Relaxed structures: Fd-3m YPt2(110) on Pm-3m LaZn(110)

1 cell of YPt2(110) on 2 of LaZn(110), with [1-10] along [1-10]; the film is strained by −2.1% and −2.1% in the plane and +2.0% along its normal. The learned potential PET-MAD placed the film on the substrate, for up to three pairs of terminations. DFT then relaxed up to 6 Å on each side of the interface, with the rest of the substrate held and the rest of the film rigid, and the same atoms of each slab alone.

The interface (10 La, 20 Pt, 10 Y and 10 Zn atoms), relaxed in r2SCAN+rVV10:
50
Lattice="0 5.2841 0 -7.4728 0 0 0 0 38.4" pbc="T T F"
La -3.737 5.269 6.806
La -0.001 5.269 6.806
Zn -5.6 2.626 6.938
Zn -1.864 2.626 6.938
Zn -5.599 0.005 9.315
Zn -1.863 0.005 9.315
La -7.471 2.642 9.488
La -3.735 2.642 9.488
La -3.736 0 12.041
La 0 0 12.041
Zn -5.605 2.642 12.041
Zn -1.868 2.642 12.041
La -0.002 2.662 14.565
Zn -5.519 0.008 14.717
Zn -1.961 0.029 14.718
La -3.741 2.66 14.725
La -0.008 0.017 17.281
Zn -5.623 2.657 17.265
Zn -1.859 2.67 17.255
La -3.738 0.019 17.747
Pt -1.647 1.345 19.378
Pt -5.833 4 19.38
Y -6.406 1.36 20.607
Y -1.075 3.985 20.611
Pt -3.736 0.032 20.698
Pt -3.744 2.674 20.74
Pt -1.879 1.326 22.101
Pt -5.603 4.04 22.101
Pt -7.422 2.604 23.42
Y -4.704 1.339 23.45
Y -2.778 3.959 23.451
Pt -0.06 5.245 23.471
Pt -1.871 1.359 24.824
Pt -5.61 4.005 24.824
Pt -3.739 0.037 26.201
Y -6.521 1.357 26.201
Pt -3.743 2.679 26.197
Y -0.963 4.002 26.2
Pt -1.88 1.365 27.582
Pt -5.599 4.003 27.584
Y -4.712 1.353 28.834
Y -2.774 3.996 28.834
Pt -0.021 0.02 28.907
Pt -7.461 2.663 28.91
Pt -1.578 1.362 30.623
Pt -5.925 4.008 30.643
Pt -3.746 0.041 31.261
Pt -3.747 2.682 31.26
Y -6.384 1.364 31.656
Y -1.113 4.003 31.656

The strained slab of Fd-3m YPt2(110) alone (20 Pt and 10 Y atoms), relaxed in r2SCAN+rVV10:
30
Lattice="0 5.2841 0 -7.4728 0 0 0 0 25.6" pbc="T T F"
Pt -1.508 1.328 6.729
Pt -5.981 3.971 6.729
Y -6.412 1.33 7.798
Y -1.078 3.972 7.796
Pt -3.733 0.014 7.906
Pt -3.756 2.656 7.903
Pt -1.966 1.356 9.341
Pt -5.523 3.996 9.341
Pt -7.433 2.607 10.636
Pt -0.055 5.249 10.633
Y -4.706 1.33 10.683
Y -2.783 3.971 10.681
Pt -1.874 1.352 12.034
Pt -5.614 3.998 12.034
Pt -3.742 0.031 13.411
Y -6.525 1.35 13.411
Pt -3.746 2.672 13.407
Y -0.966 3.995 13.41
Pt -1.884 1.358 14.791
Pt -5.602 3.997 14.794
Y -4.715 1.346 16.043
Y -2.778 3.989 16.044
Pt -0.024 0.013 16.116
Pt -7.464 2.656 16.119
Pt -1.581 1.355 17.833
Pt -5.928 4.001 17.853
Pt -3.749 0.034 18.471
Pt -3.75 2.675 18.47
Y -6.387 1.357 18.866
Y -1.116 3.996 18.866

The interface (10 La, 20 Pt, 10 Y and 10 Zn atoms), relaxed in r2SCAN+rVV10:
50
Lattice="0 5.2841 0 -7.4728 0 0 0 0 38.4" pbc="T T F"
La -3.737 5.269 6.598
La -0.001 5.269 6.598
Zn -5.6 2.626 6.73
Zn -1.864 2.626 6.73
Zn -5.599 0.005 9.108
Zn -1.863 0.005 9.108
La -7.471 2.642 9.281
La -3.735 2.642 9.281
La -3.736 0 11.834
La 0 0 11.834
Zn -5.605 2.642 11.834
Zn -1.868 2.642 11.834
La -7.346 2.668 14.432
Zn -5.675 0.027 14.461
La -3.728 2.662 14.517
Zn -1.759 0.033 14.631
Zn -1.633 2.639 16.802
La -3.937 0.008 17.02
Zn -5.853 2.65 17.295
La -0.114 0.004 17.477
Pt -3.375 2.652 18.532
Pt -5.582 1.316 19.558
Pt -5.586 3.974 19.57
Y -0.791 2.649 19.869
Y -2.912 0.008 20.133
Pt -0.009 0.008 20.969
Pt -3.867 2.645 21.249
Pt -1.833 1.343 22.518
Pt -1.846 3.97 22.519
Y -6.555 2.652 22.574
Y -4.715 0.008 22.696
Pt -7.452 0.006 23.899
Pt -3.69 2.646 23.938
Y -2.797 0.005 25.309
Pt -5.573 1.324 25.311
Y -0.883 2.644 25.311
Pt -5.577 3.965 25.307
Pt -3.665 2.651 26.601
Pt -7.383 0.005 26.753
Y -4.636 0.001 27.992
Pt -1.843 1.314 28.008
Y -6.59 2.643 28.037
Pt -1.827 3.961 28.013
Pt -3.764 2.648 29.274
Pt -0.343 0.008 29.792
Pt -5.659 1.313 30.54
Pt -5.662 3.979 30.541
Y -3.007 0.002 30.937
Y -0.817 2.644 30.94
Pt -3.41 2.644 31.884

The strained slab of Fd-3m YPt2(110) alone (20 Pt and 10 Y atoms), relaxed in r2SCAN+rVV10:
30
Lattice="0 5.2841 0 -7.4728 0 0 0 0 26.88" pbc="T T F"
Pt -3.506 2.643 6.865
Y -3.072 0.002 7.839
Y -0.918 2.643 7.885
Pt -5.724 1.312 8.225
Pt -5.724 3.975 8.225
Pt -0.419 0.001 8.888
Pt -3.799 2.645 9.461
Pt -1.857 1.303 10.726
Pt -1.834 3.954 10.726
Y -6.601 2.638 10.755
Y -4.645 5.281 10.793
Pt -7.414 0.002 12.043
Pt -3.688 2.643 12.119
Y -2.8 0 13.481
Pt -5.576 1.32 13.482
Y -0.885 2.639 13.482
Pt -5.58 3.961 13.478
Pt -3.668 2.646 14.772
Pt -7.386 0 14.925
Pt -1.846 1.309 16.18
Y -6.593 2.638 16.209
Pt -1.829 3.956 16.185
Y -4.639 5.28 16.163
Pt -3.767 2.643 17.446
Pt -0.346 0.003 17.964
Pt -5.662 1.308 18.712
Pt -5.665 3.974 18.713
Y -0.82 2.64 19.112
Y -3.01 5.282 19.108
Pt -3.413 2.639 20.056

The interface (10 La, 20 Pt, 10 Y and 10 Zn atoms), relaxed in r2SCAN+rVV10:
50
Lattice="0 5.2841 0 -7.4728 0 0 0 0 38.4" pbc="T T F"
La -3.737 5.269 6.75
La -0.001 5.269 6.75
Zn -5.6 2.626 6.882
Zn -1.864 2.626 6.882
Zn -5.599 0.005 9.259
Zn -1.863 0.005 9.259
La -7.471 2.642 9.432
La -3.735 2.642 9.432
La -3.736 0 11.985
La 0 0 11.985
Zn -5.605 2.642 11.985
Zn -1.868 2.642 11.985
Zn -5.76 0.116 14.521
Zn -1.686 0.095 14.466
La -3.915 2.74 14.512
La -0.271 2.728 15.24
La -3.497 0.064 16.94
Zn -5.257 2.703 17.328
La -6.95 0.062 17.364
Zn -2.336 2.704 18.142
Pt -4.539 1.386 19.438
Pt -4.541 4.019 19.443
Y -7.268 2.704 19.73
Y -1.891 0.059 19.935
Pt -6.45 0.066 20.794
Pt -2.745 2.703 20.977
Pt -0.806 1.369 22.33
Pt -0.779 4.005 22.327
Y -5.492 2.696 22.404
Y -3.662 0.054 22.463
Pt -6.393 0.064 23.686
Pt -2.634 2.706 23.737
Y -1.755 0.062 25.078
Pt -4.531 1.381 25.08
Y -7.313 2.701 25.08
Pt -4.535 4.022 25.076
Pt -6.399 0.061 26.455
Pt -2.666 2.707 26.455
Y -3.563 0.061 27.825
Pt -0.796 1.385 27.826
Y -5.503 2.704 27.822
Pt -0.796 4.028 27.828
Pt -6.351 0.061 29.128
Pt -2.715 2.704 29.123
Pt -4.528 1.38 30.524
Pt -4.535 4.021 30.525
Y -1.875 0.058 30.764
Y -7.191 2.7 30.764
Pt -6.739 0.062 31.756
Pt -2.33 2.701 31.752

The strained slab of Fd-3m YPt2(110) alone (20 Pt and 10 Y atoms), relaxed in r2SCAN+rVV10:
30
Lattice="0 5.2841 0 -7.4728 0 0 0 0 25.6" pbc="T T F"
Y -1.884 0.069 6.788
Y -7.158 2.711 6.788
Pt -4.506 1.376 7.066
Pt -4.536 4.018 7.066
Pt -6.658 0.083 7.811
Pt -2.384 2.726 7.811
Pt -0.972 1.145 9.466
Pt -0.598 3.786 9.467
Y -3.6 5.256 9.549
Y -5.444 2.614 9.55
Pt -6.389 0.077 10.796
Pt -2.653 2.718 10.796
Y -1.744 0.063 12.191
Pt -4.519 1.382 12.192
Y -7.302 2.702 12.192
Pt -4.524 4.023 12.188
Pt -6.388 0.062 13.568
Pt -2.655 2.708 13.567
Y -3.552 0.061 14.937
Pt -0.784 1.386 14.938
Y -5.492 2.705 14.935
Pt -0.785 4.029 14.94
Pt -6.34 0.062 16.24
Pt -2.703 2.704 16.235
Pt -4.517 1.381 17.636
Pt -4.524 4.022 17.637
Y -1.864 0.059 17.877
Y -7.18 2.701 17.877
Pt -6.727 0.062 18.868
Pt -2.319 2.702 18.864
